Relaxed point defects in Zn2SiSnAs4 (I-4)

Each is one defect in a periodic cell, named by the atoms that it adds and removes. Nearby atoms may have rearranged, and its site needn't be the most stable one. Unless it was free, the lattice is the bulk crystal's, which may come from another functional.

One interstitial H atom (As24HSi6Sn6Zn12, charge +1), relaxed in r2SCAN+rVV10:
49
Lattice="2.8547 -8.5642 -5.6576 2.8547 8.5642 -5.6576 8.5642 -2.8547 5.6576" pbc="T T T"
Zn 5.727 2.841 -8.465
Zn 5.7 -2.838 -8.448
Si 8.535 0.05 -8.436
As 7.238 -4.235 -7.126
As 4.165 -1.45 -7.126
As 9.793 -1.397 -7.071
As 7.233 1.484 -7.11
As 4.195 4.184 -7.11
Zn 2.92 -8.469 -5.557
Sn 5.706 -5.697 -5.623
Zn 2.863 -2.853 -5.627
Zn 8.526 -2.87 -5.591
Sn 5.699 0.007 -5.621
Zn 2.835 2.832 -5.601
Zn 8.578 2.861 -5.617
Sn 5.691 5.723 -5.647
As 7.156 -7.245 -4.124
As 4.247 -4.167 -4.125
As 9.954 -4.151 -4.112
As 7.147 -1.536 -4.116
As 12.852 -1.525 -4.12
As 4.252 1.545 -4.113
As 9.958 1.53 -4.119
As 7.144 4.167 -4.141
As 4.261 7.256 -4.104
Zn 8.551 -5.708 -2.807
Si 5.698 -2.852 -2.792
Si 11.419 -2.848 -2.779
Zn 2.86 -0.003 -2.796
Zn 8.566 -0.021 -2.801
Si 11.51 2.751 -2.835
Si 5.687 2.876 -2.781
H 9.43 4.802 -2.265
As 10.102 -7.085 -1.475
As 7.009 -4.32 -1.482
As 4.394 -1.394 -1.472
As 10.096 -1.403 -1.46
As 1.325 1.405 -1.482
As 7.006 1.39 -1.505
As 10.345 4.092 -1.261
Sn 8.571 -8.542 0.024
Sn 8.557 -2.887 0.021
Zn 5.695 0.017 0.025
Sn 8.487 2.791 0.088
As 10.034 -4.4 1.533
As 7.15 -1.277 1.498
As 10.021 1.31 1.551
Zn 5.384 -2.507 2.579
Si 8.565 0.018 2.891

One interstitial H atom (As24HSi6Sn6Zn12, charge -1), loosely relaxed in r2SCAN+rVV10:
49
Lattice="2.8547 -8.5642 -5.6576 2.8547 8.5642 -5.6576 8.5642 -2.8547 5.6576" pbc="T T T"
Zn 5.705 -2.831 -8.506
As 7.283 -4.219 -7.19
As 4.157 -1.439 -7.168
As 9.903 -1.447 -7.204
As 7.262 1.467 -7.202
As 4.298 4.181 -7.132
Zn 2.883 -8.508 -5.66
Sn 5.737 -5.682 -5.697
Zn 8.595 -2.832 -5.666
Sn 5.713 0.019 -5.678
Zn 2.926 2.844 -5.641
As 9.917 1.49 -4.273
As 7.181 -7.226 -4.172
As 4.285 -4.134 -4.204
As 7.157 -1.542 -4.185
As 12.88 -1.513 -4.171
As 7.192 4.173 -4.166
As 4.274 7.265 -4.184
As 9.953 -4.143 -4.135
As 4.26 1.502 -4.118
Zn 2.919 -5.696 -2.899
Zn 2.783 -0.095 -2.904
Zn 8.569 -0.009 -2.891
Si 5.727 -8.552 -2.849
Zn 8.559 -5.689 -2.811
Si 5.721 -2.842 -2.835
Si 11.419 -2.818 -2.826
Si 5.726 2.864 -2.835
Si 11.061 2.516 -2.468
H 10.181 1.669 -1.566
As 10.148 -7.066 -1.513
As 7.042 -4.266 -1.495
As 4.412 -1.368 -1.528
As 10.117 -1.366 -1.502
As 1.341 1.424 -1.541
As 7.058 1.434 -1.53
As 10.085 4.427 -1.495
Sn 8.596 -8.547 -0.054
Zn 5.709 -5.682 -0.048
Sn 8.65 -2.887 0.044
Sn 2.899 -2.842 -0.016
Zn 5.736 0.04 -0.034
Sn 8.576 2.929 -0.016
Zn 11.365 -5.606 0.069
As 7.156 -1.271 1.445
As 10.041 1.346 1.465
As 9.865 -4.529 1.626
Zn 5.74 -2.796 2.759
Si 8.59 0.043 2.809

One interstitial H atom (As24HSi6Sn6Zn12, atomic moments summing to 0.4 μB), loosely relaxed in r2SCAN+rVV10:
49
Lattice="2.8547 -8.5642 -5.6576 2.8547 8.5642 -5.6576 8.5642 -2.8547 5.6576" pbc="T T T"
Zn 5.726 -2.857 -8.494
As 7.271 -4.236 -7.171
As 4.198 -1.46 -7.173
As 9.857 -1.395 -7.088
As 7.282 1.482 -7.138
As 4.246 4.199 -7.119
Sn 5.732 -5.701 -5.654
Zn 2.901 -2.853 -5.67
Sn 5.724 0.008 -5.662
Zn 2.964 -8.502 -5.582
Zn 8.564 -2.858 -5.637
Zn 2.865 2.847 -5.641
As 7.189 -7.261 -4.158
As 4.264 -4.16 -4.156
As 7.174 -1.535 -4.158
As 7.182 4.149 -4.171
As 9.978 -4.148 -4.148
As 12.917 -1.545 -4.137
As 4.269 1.541 -4.149
As 10.002 1.541 -4.145
As 4.301 7.252 -4.119
Zn 8.601 -0.014 -2.852
Si 5.735 -8.532 -2.794
Zn 2.911 -5.72 -2.814
Zn 8.571 -5.704 -2.849
Si 5.721 -2.841 -2.83
Si 11.452 -2.848 -2.823
Zn 2.873 -0.01 -2.841
Si 5.711 2.869 -2.819
H 9.554 4.953 -2.29
As 10.142 -7.062 -1.536
As 7.043 -4.303 -1.525
As 4.426 -1.377 -1.529
As 10.144 -1.385 -1.531
As 1.34 1.393 -1.519
As 7.024 1.377 -1.548
As 10.369 4.115 -1.33
Sn 8.638 -8.532 0.008
Zn 5.775 -5.694 0.007
Sn 8.605 -2.862 -0.009
Sn 2.904 -2.823 0.006
Zn 5.711 0.016 -0.011
Sn 8.513 2.802 0.03
As 10.071 -4.421 1.486
As 7.153 -1.263 1.461
As 10.033 1.307 1.505
Zn 5.397 -2.506 2.531
Si 8.707 -5.81 2.801
Si 8.586 0.02 2.854
